Relaxed structures from a DFT study of interstitial H near the interface of orthorhombic Hf0.5Zr0.5O2(100) on amorphous Al2O3

They can include metastable forms and reference structures, such as a clean host or a free molecule. Learned potentials proposed many of the starting structures, and made any amorphous part.

A periodic cell (Al54HHf25O181Zr25, charge -1), relaxed in r2SCAN:
286
Lattice="11.3069 0 0 0.0483 11.343 0 0 0 24.4208" pbc="T T T"
O 7.072 3.945 0.037
O 6.19 1.567 0.082
O 3.662 8.191 0.088
O 4.495 10.773 0.084
O 1.38 3.419 0.159
O 4.67 4.475 0.243
O 8.547 6.099 0.168
O 7.416 8.751 0.181
O 10.105 10.15 0.429
O 1.854 11.033 0.532
O 9.075 2.209 0.558
O 11.114 6.322 0.582
Zr 6.437 11.052 0.936
Zr 4.123 6.386 1.036
Zr 1.922 1.68 1.132
Zr 8.878 4.25 1.119
Zr 11.06 8.245 1.115
Hf 1.097 5.036 1.437
Hf 3.232 9.711 1.442
Hf 9.889 0.628 1.545
Hf 5.549 3.028 1.465
Hf 7.528 7.205 1.517
O 3.791 1.81 1.806
O 1.522 8.555 2.033
O 8.17 10.959 1.975
O 10.653 4.022 2.091
O 5.922 6.152 2.224
O 9.447 7.919 2.407
O 0.425 1.137 2.481
O 2.818 5.618 2.531
O 5.085 10.191 2.458
O 7.315 3.396 2.558
O 6.065 1.198 2.701
O 3.858 7.987 2.72
O 1.648 3.369 2.786
O 8.369 5.664 2.803
O 10.564 10.298 2.899
O 0.391 6.347 3.148
O 7.095 8.528 3.126
O 2.647 10.899 3.134
O 4.884 3.913 3.228
O 9.402 1.744 3.256
Zr 4.348 0.622 3.715
Zr 8.816 9.652 3.71
Zr 11.142 2.881 3.783
Zr 2.098 7.426 3.768
Zr 6.596 5.113 3.863
Hf 7.56 1.826 4.07
Hf 3.078 4.076 4.118
Hf 9.885 6.354 4.071
Hf 5.319 8.641 4.08
Hf 0.804 10.883 4.097
O 3.174 2.001 4.628
O 0.938 8.848 4.649
O 7.714 11.101 4.633
O 9.998 4.323 4.675
O 5.436 6.598 4.693
O 0.15 1.262 5.139
O 2.415 5.815 5.134
O 9.217 8.081 5.092
O 4.69 10.377 5.122
O 6.94 3.516 5.191
O 5.798 1.289 5.372
O 1.312 3.539 5.41
O 8.09 5.819 5.386
O 3.552 8.118 5.377
O 10.362 10.354 5.452
O 8.833 2.003 5.849
O 4.344 4.271 5.849
O 11.119 6.547 5.83
O 6.614 8.832 5.813
O 2.088 11.064 5.849
Zr 1.952 1.771 6.408
Zr 8.75 4.07 6.418
Zr 4.224 6.355 6.404
Zr 11.008 8.614 6.409
Zr 6.51 10.888 6.389
Hf 9.982 0.599 6.729
Hf 5.5 2.857 6.745
Hf 0.967 5.131 6.723
Hf 7.764 7.407 6.709
Hf 3.263 9.681 6.741
O 6.083 6.232 7.25
O 3.789 1.693 7.302
O 10.588 3.961 7.309
O 1.544 8.559 7.295
O 8.319 10.797 7.314
O 2.736 5.639 7.719
O 0.458 1.09 7.751
O 7.263 3.391 7.777
O 9.522 7.932 7.768
O 5.052 10.182 7.807
O 6.153 1.134 8.037
O 8.457 5.651 7.996
O 3.909 7.935 8.001
O 10.654 10.181 8.041
O 1.618 3.368 8.06
O 9.404 1.744 8.499
O 4.899 3.953 8.498
O 0.381 6.269 8.46
O 7.163 8.485 8.458
O 2.689 10.784 8.509
Zr 6.626 5.144 9.019
Zr 2.128 7.366 9.014
Zr 4.393 0.565 9.051
Zr 11.112 2.846 9.062
Zr 8.845 9.695 9.086
Hf 0.826 10.805 9.302
Hf 7.604 1.843 9.422
Hf 3.1 3.988 9.37
Hf 9.888 6.374 9.355
Hf 5.386 8.563 9.404
O 5.366 6.519 9.827
O 3.187 1.948 9.943
O 0.932 8.792 9.913
O 10.063 4.347 10.004
O 7.707 11.161 9.968
O 2.443 5.709 10.249
O 0.185 1.169 10.326
O 7.01 3.572 10.369
O 9.306 8.092 10.416
O 4.743 10.312 10.517
O 8.061 5.872 10.555
O 10.298 10.421 10.631
O 5.732 1.338 10.714
O 1.304 3.46 10.733
O 3.521 8.046 10.665
O 6.795 8.879 11.004
O 8.882 2.003 11.176
O 4.356 4.211 11.233
O 11.124 6.586 11.187
O 2.109 10.894 11.197
Zr 1.88 1.533 11.547
Zr 4.102 6.257 11.644
Zr 11.064 8.742 11.648
Zr 8.623 4.15 11.669
Zr 6.519 10.849 11.703
Hf 0.799 5.033 11.906
Hf 7.882 7.404 11.964
Hf 3.398 9.522 12.118
Hf 10.013 0.602 12.175
Hf 5.332 2.72 12.228
O 5.909 6.83 12.337
O 10.45 4.101 12.674
O 2.352 5.912 12.739
O 8.447 10.667 12.699
O 3.42 1.953 12.78
O 1.508 8.519 12.791
O 0.388 1.623 12.951
O 7.093 3.381 12.985
O 8.32 5.699 13.119
O 9.67 8.068 13.112
O 11.123 10.345 13.103
O 6.088 0.901 13.205
O 5.21 9.77 13.184
O 3.815 7.69 13.429
O 7.387 8.241 13.838
O 9.422 1.96 13.92
O 1.365 3.865 13.913
Al 5.623 7.8 13.889
O 2.871 10.434 13.897
Al 10.97 2.959 13.969
O 4.404 3.785 14.143
Al 2.11 7.151 14.053
Al 8.668 9.499 14.077
Al 2.881 2.883 14.203
Al 1.2 9.906 14.194
Al 7.924 2.734 14.38
O 0.31 6.359 14.459
Al 10.177 7.343 14.72
Al 6.376 0.336 14.84
Al 7.677 5.736 14.768
O 5.92 6.071 14.781
Al 4.197 9.947 15.026
Al 4.464 5.166 15.2
O 7.745 10.543 15.233
O 1.599 8.417 15.289
O 8.104 4.14 15.445
Al 0.965 4.959 15.414
O 2.752 5.812 15.35
O 10.044 9.038 15.363
O 6.947 1.837 15.476
O 5.247 8.515 15.491
O 2.3 2.095 15.563
O 10.813 3.854 15.605
O 0.774 10.967 15.618
O 8.926 6.605 15.735
O 5.035 11.334 15.799
Al 1.625 0.888 16.533
O 3.223 9.954 16.545
Al 10.994 9.968 16.565
Al 9.387 3.951 16.695
Al 8.159 10.301 16.935
O 4.427 4.872 16.952
Al 6.091 8.129 17.002
Al 2.203 8.646 16.958
Al 7.307 1.988 17.168
O 1.152 5.27 17.228
O 9.05 2.289 17.252
O 7.833 8.617 17.302
O 9.761 10.898 17.331
O 6.644 6.429 17.379
Al 2.919 5.682 17.493
Al 4.333 11.013 17.506
Al 8.554 6.88 17.642
O 7.186 0.287 17.674
O 3.14 7.404 17.743
O 0.416 1.309 17.772
O 0.706 9.194 17.795
O 2.799 0.676 17.867
O 6.445 3.208 17.939
Al 5.925 4.847 17.9
O 5.364 9.44 17.913
O 9.032 5.087 18.001
Al 10.021 1.134 18.268
O 10.29 7.213 18.318
Al 0.203 5.923 18.6
O 5.054 0.232 19.075
Al 1.622 1.107 19.182
O 3.125 5.384 19.303
Al 6.936 0.144 19.429
O 1.248 7.064 19.423
Al 0.069 8.426 19.352
O 7.909 6.838 19.643
Al 5.047 9.305 19.615
O 8.836 0.249 19.674
O 10.195 2.282 19.668
O 1.685 2.883 19.722
O 5.843 4.947 19.659
O 10.885 4.84 19.839
Al 3.075 7.3 19.764
O 5.015 7.543 19.843
O 3.261 9.26 19.826
Al 9.074 5.178 19.99
O 0.562 11.176 19.978
Al 3.063 3.917 20.246
O 9.845 9.036 20.16
O 4.456 2.844 20.284
Al 6.258 6.461 20.338
O 6.883 1.632 20.391
Al 0.099 3.267 20.393
Al 6.308 3.382 20.44
O 8.14 3.761 20.381
O 6.541 10.034 20.375
O 2.747 0.589 20.534
Al 4.416 1.102 20.457
Al 8.723 1.965 20.701
Al 2.066 10.26 20.75
Al 10.254 10.817 20.769
Al 8.803 7.795 20.885
O 0.907 8.908 20.971
O 9.339 6.224 21.54
H 10.045 0.894 21.552
O 3.087 7.191 21.781
O 2.484 4.368 21.925
O 5.018 0.344 21.976
O 0.206 2.851 22.111
O 6.407 6.269 22.066
O 7.881 8.632 22.12
Al 6.333 10.369 22.116
O 6.099 3.568 22.253
O 2.824 10.131 22.411
O 10.471 10.146 22.445
O 8.606 2.216 22.48
O 0.42 6.536 22.463
Al 0.123 8.347 22.463
O 5.346 8.922 22.516
Al 2.062 6.005 22.625
Al 3.622 8.578 22.78
Al 1.783 3.032 22.902
Al 3.645 0.176 23.123
Al 6.608 7.782 23.111
Al 7.117 2.537 23.324
Al 10.056 6.078 23.327
O 2.748 1.654 23.377
Al 10.15 2.487 23.394
Al 6.011 5.005 23.408
O 7.502 10.867 23.359
O 9.932 7.965 23.502
Al 8.865 9.509 23.516
O 10.003 4.266 23.734
O 0.948 8.965 23.888
Al 0.315 10.676 23.881
O 11.148 1.088 24.161
O 5.903 6.683 24.318
O 2.396 5.865 24.362

A periodic cell (Al54HHf25O181Zr25, net moment 1 μB), relaxed in r2SCAN:
286
Lattice="11.3069 0 0 0.0483 11.343 0 0 0 24.4208" pbc="T T T"
O 6.217 1.567 0.098
O 1.361 3.424 0.147
O 7.099 3.96 0.077
O 3.6 8.179 0.114
O 4.477 10.761 0.093
O 4.66 4.441 0.213
O 8.606 6.155 0.153
O 7.379 8.695 0.173
O 10.048 10.111 0.252
O 8.936 2.185 0.442
O 11.107 6.483 0.503
O 1.818 11.002 0.551
Zr 6.393 11.089 0.993
Zr 4.115 6.372 1.059
Zr 1.906 1.692 1.163
Zr 8.841 4.275 1.174
Zr 11.082 8.348 1.242
Hf 1.051 5.082 1.426
Hf 9.858 0.623 1.55
Hf 5.539 3.027 1.467
Hf 7.501 7.189 1.539
Hf 3.255 9.724 1.484
O 3.784 1.808 1.792
O 8.176 10.922 1.931
O 10.639 4.012 2.042
O 1.543 8.576 2.045
O 5.904 6.122 2.235
O 9.423 7.923 2.395
O 0.41 1.128 2.5
O 2.782 5.625 2.526
O 5.086 10.202 2.48
O 7.311 3.398 2.573
O 6.063 1.196 2.691
O 3.862 7.987 2.728
O 1.622 3.389 2.761
O 8.354 5.668 2.798
O 10.582 10.251 2.787
O 0.359 6.388 3.088
O 7.084 8.521 3.116
O 2.643 10.913 3.134
O 9.379 1.746 3.193
O 4.865 3.905 3.22
Zr 8.81 9.648 3.717
Zr 4.347 0.632 3.752
Zr 11.144 2.879 3.796
Zr 2.111 7.42 3.802
Zr 6.571 5.109 3.9
Hf 7.548 1.83 4.094
Hf 3.063 4.072 4.127
Hf 9.876 6.355 4.095
Hf 5.32 8.644 4.118
Hf 0.798 10.889 4.1
O 3.145 2.01 4.607
O 9.984 4.323 4.64
O 0.92 8.845 4.62
O 7.696 11.101 4.595
O 5.427 6.604 4.695
O 0.137 1.27 5.13
O 2.405 5.816 5.132
O 9.207 8.086 5.086
O 4.676 10.384 5.137
O 6.93 3.517 5.204
O 5.786 1.3 5.349
O 1.297 3.547 5.394
O 8.09 5.819 5.385
O 3.546 8.119 5.378
O 10.347 10.366 5.386
O 8.84 2.002 5.816
O 4.345 4.277 5.831
O 11.12 6.547 5.806
O 6.616 8.83 5.804
O 2.067 11.056 5.829
Zr 1.944 1.775 6.424
Zr 8.741 4.07 6.436
Zr 4.217 6.355 6.428
Zr 10.998 8.627 6.406
Zr 6.498 10.898 6.409
Hf 9.973 0.594 6.735
Hf 0.96 5.131 6.74
Hf 7.753 7.409 6.729
Hf 5.484 2.856 6.766
Hf 3.247 9.685 6.762
O 6.079 6.232 7.248
O 3.79 1.685 7.277
O 10.586 3.969 7.288
O 1.539 8.536 7.271
O 8.334 10.789 7.282
O 2.734 5.633 7.725
O 0.454 1.088 7.751
O 7.261 3.394 7.782
O 9.525 7.927 7.763
O 5.059 10.167 7.817
O 6.173 1.131 8.011
O 8.453 5.654 7.998
O 3.899 7.937 8.009
O 10.673 10.174 8.007
O 1.613 3.371 8.05
O 9.395 1.765 8.471
O 4.891 3.967 8.487
O 0.373 6.269 8.455
O 7.157 8.486 8.456
O 2.672 10.78 8.494
Zr 6.62 5.153 9.029
Zr 2.118 7.37 9.021
Zr 4.403 0.551 9.055
Zr 11.106 2.85 9.062
Zr 8.843 9.702 9.079
Hf 0.819 10.816 9.308
Hf 7.602 1.851 9.422
Hf 3.095 3.988 9.379
Hf 9.882 6.388 9.363
Hf 5.381 8.571 9.421
O 5.362 6.527 9.834
O 3.17 1.94 9.921
O 0.926 8.796 9.905
O 7.711 11.171 9.948
O 10.059 4.36 9.993
O 0.172 1.185 10.333
O 2.432 5.717 10.26
O 7 3.583 10.379
O 9.305 8.106 10.435
O 8.06 5.888 10.559
O 4.718 10.318 10.552
O 10.31 10.431 10.635
O 5.738 1.364 10.7
O 1.307 3.47 10.729
O 3.519 8.049 10.682
O 6.789 8.893 11.007
O 8.888 2.023 11.166
O 4.355 4.229 11.212
O 11.13 6.604 11.185
O 2.091 10.894 11.208
Zr 1.888 1.542 11.541
Zr 8.633 4.165 11.666
Zr 4.108 6.266 11.655
Zr 11.07 8.758 11.651
Zr 6.525 10.868 11.689
Hf 0.816 5.054 11.89
Hf 7.891 7.426 11.97
Hf 3.409 9.54 12.123
Hf 10.023 0.619 12.165
Hf 5.362 2.741 12.194
O 5.915 6.851 12.351
O 3.445 1.993 12.748
O 10.466 4.128 12.661
O 8.457 10.685 12.707
O 2.355 5.93 12.756
O 1.515 8.541 12.802
O 0.391 1.641 12.956
O 7.104 3.413 12.982
O 8.344 5.726 13.115
O 9.694 8.094 13.149
O 11.117 10.362 13.128
O 6.112 0.939 13.21
O 5.221 9.787 13.239
O 3.822 7.709 13.459
O 9.424 1.992 13.92
O 1.373 3.881 13.93
Al 5.638 7.83 13.899
O 7.407 8.262 13.852
O 2.882 10.467 13.905
Al 10.969 2.986 13.953
O 4.421 3.86 14.106
Al 2.111 7.178 14.057
Al 8.693 9.523 14.076
Al 2.919 2.935 14.161
Al 1.214 9.934 14.184
Al 7.913 2.743 14.374
O 0.323 6.387 14.494
Al 7.689 5.765 14.749
Al 6.415 0.333 14.826
O 5.946 6.111 14.809
Al 10.19 7.369 14.754
Al 4.236 9.959 15.003
Al 4.491 5.201 15.202
O 1.587 8.448 15.296
O 7.807 10.569 15.27
O 8.075 4.162 15.43
Al 0.972 4.971 15.415
O 2.766 5.836 15.39
O 10.038 9.066 15.428
O 6.998 1.815 15.505
O 2.436 2.112 15.534
O 5.279 8.528 15.514
O 10.803 3.893 15.597
O 0.798 10.998 15.636
O 8.937 6.604 15.758
O 5.097 11.32 15.817
Al 1.723 0.916 16.468
O 3.254 9.949 16.533
Al 11.043 9.98 16.58
Al 9.362 4.029 16.652
Al 2.223 8.653 16.946
O 4.467 4.9 16.959
Al 6.139 8.157 17.006
Al 8.249 10.314 16.958
Al 7.337 1.982 17.195
O 9.087 2.355 17.248
O 1.173 5.233 17.247
O 7.88 8.643 17.346
O 6.661 6.469 17.447
Al 2.936 5.673 17.461
O 9.858 10.94 17.454
Al 4.375 11.003 17.492
O 0.538 1.482 17.683
Al 8.561 6.886 17.671
O 7.336 0.293 17.777
O 2.84 0.663 17.835
O 3.076 7.394 17.793
O 0.719 9.161 17.808
O 6.461 3.211 17.923
Al 5.963 4.853 17.909
O 5.356 9.417 17.942
O 8.969 5.082 18.016
Al 10.188 1.275 18.104
O 10.333 7.137 18.276
Al 0.233 5.848 18.623
O 5.077 0.28 19.029
Al 1.69 1.132 19.122
O 3.11 5.365 19.303
Al 11.335 8.332 19.286
Al 6.914 0.085 19.486
O 1.201 7.017 19.54
Al 4.995 9.229 19.624
O 10.206 2.077 19.731
O 1.682 2.871 19.74
O 5.879 4.93 19.678
O 7.967 6.82 19.749
O 10.845 4.736 19.802
Al 3.051 7.255 19.759
O 0.576 11.2 19.829
O 4.972 7.485 19.883
O 3.211 9.218 19.851
Al 9.036 5.153 19.979
O 8.753 0.133 20.112
O 9.802 8.921 20.112
Al 3.063 3.902 20.246
Al 6.285 6.458 20.346
O 6.82 1.628 20.356
O 4.458 2.849 20.353
Al 0.077 3.187 20.398
O 8.156 3.691 20.354
O 6.429 9.992 20.375
O 2.764 0.586 20.499
Al 4.455 1.092 20.451
Al 6.297 3.372 20.489
Al 10.317 10.603 20.5
Al 8.61 1.952 20.622
Al 2.056 10.288 20.718
O 0.75 9.043 20.977
Al 8.88 7.726 21.147
O 9.304 6.032 21.599
O 2.974 7.218 21.815
O 2.516 4.323 21.937
O 5.003 0.299 21.972
O 0.223 2.77 22.116
O 6.317 6.21 22.082
O 7.668 8.625 22.094
Al 6.302 10.29 22.117
O 6.293 3.466 22.308
O 10.52 10.911 22.272
O 8.82 1.978 22.402
O 0.435 6.375 22.449
Al 0.283 8.127 22.401
O 2.745 10.149 22.417
H 9.847 0.288 22.495
Al 2.103 5.919 22.649
O 5.238 8.902 22.551
O 9.861 8.129 22.849
Al 3.532 8.591 22.819
Al 1.806 3 22.913
Al 3.647 0.162 23.12
Al 6.471 7.729 23.108
Al 10.044 6.005 23.311
O 2.731 1.618 23.398
Al 10.226 2.524 23.444
Al 6.018 4.923 23.41
O 7.474 10.847 23.352
Al 7.373 2.456 23.459
Al 8.672 9.442 23.548
O 10.012 4.249 23.774
O 0.821 8.97 23.811
Al 0.354 10.718 23.872
O 11.146 1.126 24.262
O 2.39 5.843 24.376
O 5.889 6.639 24.352

A periodic cell (Al54HHf25O181Zr25, charge +1), relaxed in HSE06:
286
Lattice="11.3069 0 0 0.0483 11.343 0 0 0 24.4208" pbc="T T T"
O 6.238 1.591 0.106
O 1.371 3.371 0.15
O 7.097 4.005 0.076
O 3.627 8.177 0.128
O 7.55 8.722 0.058
O 4.509 10.775 0.104
O 4.698 4.508 0.233
O 8.634 6.124 0.158
O 10.102 10.02 0.401
O 8.975 2.193 0.495
O 11.136 6.408 0.494
O 1.81 10.979 0.519
Zr 1.922 1.633 1.132
Zr 4.15 6.399 1.074
Zr 6.332 11.178 1.134
Zr 8.875 4.263 1.155
Zr 11.121 8.244 1.238
Hf 1.097 5.048 1.414
Hf 5.527 3.072 1.472
Hf 7.561 7.239 1.491
Hf 3.235 9.736 1.464
Hf 9.879 0.61 1.562
O 3.791 1.831 1.791
O 8.148 10.972 1.927
O 10.655 4.054 2.066
O 1.541 8.626 2.079
O 5.938 6.21 2.237
O 9.445 7.943 2.413
O 0.423 1.155 2.486
O 2.797 5.663 2.53
O 5.056 10.253 2.502
O 7.306 3.422 2.564
O 6.039 1.229 2.732
O 3.86 8.024 2.742
O 1.635 3.412 2.782
O 8.367 5.692 2.782
O 10.528 10.334 2.898
O 0.373 6.46 3.056
O 7.085 8.588 3.07
O 2.64 10.972 3.117
O 9.4 1.79 3.202
O 4.879 3.975 3.206
Zr 8.794 9.658 3.728
Zr 4.315 0.646 3.782
Zr 11.153 2.899 3.779
Zr 2.115 7.448 3.796
Zr 6.602 5.145 3.862
Hf 7.579 1.864 4.101
Hf 3.072 4.11 4.124
Hf 9.89 6.377 4.076
Hf 5.334 8.646 4.113
Hf 0.798 10.909 4.114
O 3.187 2.051 4.635
O 7.736 11.137 4.621
O 10.02 4.351 4.655
O 5.464 6.629 4.71
O 0.962 8.879 4.655
O 0.153 1.298 5.127
O 2.415 5.845 5.123
O 9.226 8.111 5.082
O 4.698 10.398 5.13
O 6.943 3.554 5.185
O 5.815 1.309 5.384
O 1.322 3.562 5.407
O 8.11 5.842 5.373
O 3.57 8.132 5.39
O 10.392 10.375 5.461
O 8.852 2.045 5.822
O 4.354 4.315 5.836
O 11.143 6.586 5.794
O 6.653 8.877 5.788
O 2.115 11.116 5.825
Zr 1.95 1.804 6.422
Zr 8.753 4.1 6.42
Zr 4.232 6.372 6.421
Zr 11.016 8.638 6.416
Zr 6.516 10.914 6.404
Hf 9.983 0.624 6.737
Hf 0.965 5.156 6.731
Hf 7.77 7.429 6.721
Hf 5.496 2.889 6.755
Hf 3.26 9.71 6.755
O 3.783 1.738 7.306
O 10.584 4.003 7.303
O 6.085 6.28 7.256
O 1.537 8.611 7.306
O 8.317 10.844 7.317
O 0.461 1.121 7.732
O 2.735 5.679 7.707
O 7.269 3.426 7.756
O 9.531 7.963 7.759
O 5.058 10.216 7.795
O 6.145 1.166 8.042
O 8.455 5.685 7.985
O 3.901 7.968 8.007
O 10.644 10.215 8.046
O 1.612 3.403 8.058
O 0.388 6.314 8.443
O 7.177 8.533 8.445
O 9.413 1.786 8.479
O 4.909 4 8.486
O 2.699 10.826 8.498
Zr 6.637 5.165 9.018
Zr 2.131 7.389 9.016
Zr 4.397 0.588 9.056
Zr 11.116 2.87 9.057
Zr 8.852 9.717 9.092
Hf 0.835 10.817 9.307
Hf 7.617 1.855 9.425
Hf 3.111 4.005 9.376
Hf 9.896 6.396 9.359
Hf 5.397 8.579 9.411
O 5.391 6.542 9.828
O 3.211 1.973 9.947
O 0.953 8.815 9.928
O 10.088 4.375 9.997
O 7.732 11.178 9.98
O 2.462 5.738 10.24
O 0.211 1.2 10.296
O 7.043 3.598 10.339
O 9.315 8.122 10.417
O 8.081 5.891 10.544
O 4.756 10.338 10.508
O 10.324 10.437 10.64
O 5.752 1.352 10.719
O 1.321 3.485 10.724
O 3.541 8.064 10.665
O 6.801 8.904 11
O 8.906 2.029 11.162
O 4.374 4.24 11.225
O 11.136 6.619 11.175
O 2.12 10.93 11.193
Zr 1.877 1.562 11.535
Zr 4.11 6.281 11.639
Zr 8.632 4.163 11.655
Zr 11.072 8.76 11.655
Zr 6.523 10.864 11.703
Hf 0.806 5.06 11.893
Hf 7.886 7.421 11.962
Hf 3.396 9.542 12.116
Hf 10.01 0.614 12.183
Hf 5.326 2.735 12.229
O 5.912 6.849 12.333
O 10.458 4.129 12.653
O 2.363 5.928 12.733
O 8.445 10.682 12.713
O 3.417 1.979 12.764
O 1.513 8.541 12.79
O 0.388 1.644 12.93
O 7.103 3.384 12.958
O 8.323 5.711 13.094
O 9.689 8.088 13.133
O 11.121 10.355 13.121
O 6.114 0.912 13.214
O 5.213 9.793 13.178
O 3.821 7.709 13.429
O 7.4 8.253 13.833
O 9.428 1.979 13.903
Al 10.967 2.987 13.942
O 1.371 3.871 13.915
Al 5.635 7.804 13.881
O 2.878 10.441 13.901
Al 2.116 7.163 14.048
O 4.418 3.803 14.129
Al 8.686 9.506 14.08
Al 2.896 2.904 14.192
Al 1.208 9.915 14.197
Al 7.914 2.726 14.357
O 0.322 6.373 14.465
Al 7.686 5.749 14.738
Al 10.19 7.356 14.742
Al 6.412 0.32 14.839
O 5.934 6.086 14.785
Al 4.223 9.939 15.001
Al 4.484 5.174 15.197
O 1.586 8.423 15.29
O 7.797 10.548 15.269
O 8.081 4.144 15.406
Al 0.973 4.964 15.401
O 2.766 5.814 15.359
O 10.041 9.051 15.413
O 7.005 1.803 15.496
O 5.284 8.521 15.479
O 2.371 2.095 15.557
O 10.804 3.882 15.579
O 0.79 10.97 15.646
O 8.936 6.588 15.736
O 5.078 11.307 15.803
Al 1.693 0.887 16.506
O 3.248 9.92 16.521
Al 9.364 4.008 16.634
Al 11.038 9.95 16.593
O 4.461 4.883 16.95
Al 2.222 8.622 16.948
Al 6.142 8.138 16.974
Al 8.243 10.294 16.957
Al 7.345 1.982 17.186
O 9.097 2.337 17.237
O 1.175 5.21 17.224
O 7.874 8.622 17.328
O 6.658 6.453 17.419
Al 2.93 5.639 17.473
O 9.845 10.904 17.455
Al 4.356 10.982 17.481
O 0.514 1.391 17.75
Al 8.561 6.867 17.674
O 7.355 0.293 17.771
O 3.083 7.358 17.781
O 0.726 9.14 17.815
O 2.81 0.611 17.859
O 6.468 3.211 17.908
Al 5.958 4.847 17.903
O 5.347 9.395 17.901
O 8.963 5.059 17.994
Al 10.151 1.228 18.126
O 10.336 7.111 18.275
Al 0.225 5.813 18.604
O 5.08 0.279 18.987
Al 1.67 1.05 19.181
O 3.106 5.308 19.301
Al 0.058 8.304 19.306
Al 6.893 0.071 19.462
O 1.213 6.958 19.508
Al 4.976 9.172 19.57
O 10.155 2.025 19.749
O 5.882 4.922 19.673
O 7.973 6.795 19.713
O 1.665 2.795 19.776
O 10.84 4.665 19.751
Al 3.049 7.206 19.759
O 3.214 9.168 19.835
Al 9.037 5.097 19.941
O 4.976 7.444 19.867
O 0.55 11.166 20
O 9.85 8.881 20.131
O 8.699 0.093 20.171
O 4.447 2.815 20.348
Al 3.039 3.849 20.252
Al 6.305 6.446 20.341
O 6.4 9.949 20.3
Al 4.476 1.056 20.437
O 6.776 1.609 20.358
Al 0.049 3.127 20.393
O 8.137 3.653 20.36
O 2.797 0.509 20.514
Al 6.271 3.364 20.475
Al 8.566 1.911 20.64
Al 10.259 10.566 20.668
Al 2.069 10.214 20.755
O 0.839 8.912 20.977
Al 8.911 7.67 21.101
O 9.329 5.973 21.537
O 3.045 7.144 21.828
O 2.494 4.256 21.944
O 5.049 0.249 21.96
O 7.758 8.688 22.018
Al 6.337 10.213 22.025
O 0.166 2.707 22.116
O 6.417 6.256 22.082
O 6.226 3.544 22.297
O 8.661 1.937 22.448
O 0.477 6.312 22.442
Al 0.307 8.072 22.409
O 2.807 10.072 22.425
O 10.323 10.516 22.428
O 5.317 8.878 22.578
Al 2.137 5.866 22.657
Al 3.606 8.528 22.814
H 8.016 0.362 22.879
Al 1.76 2.932 22.898
O 9.892 7.939 22.881
Al 3.671 0.119 23.097
Al 6.616 7.766 23.111
O 7.606 10.896 23.201
Al 10.061 5.971 23.266
O 2.728 1.569 23.381
Al 10.162 2.439 23.44
Al 7.265 2.578 23.428
Al 6.04 5.011 23.417
Al 8.946 9.472 23.399
O 9.978 4.197 23.741
O 0.828 8.892 23.845
Al 0.262 10.636 23.846
O 11.113 1.058 24.239
O 5.934 6.702 24.346
O 2.435 5.821 24.387
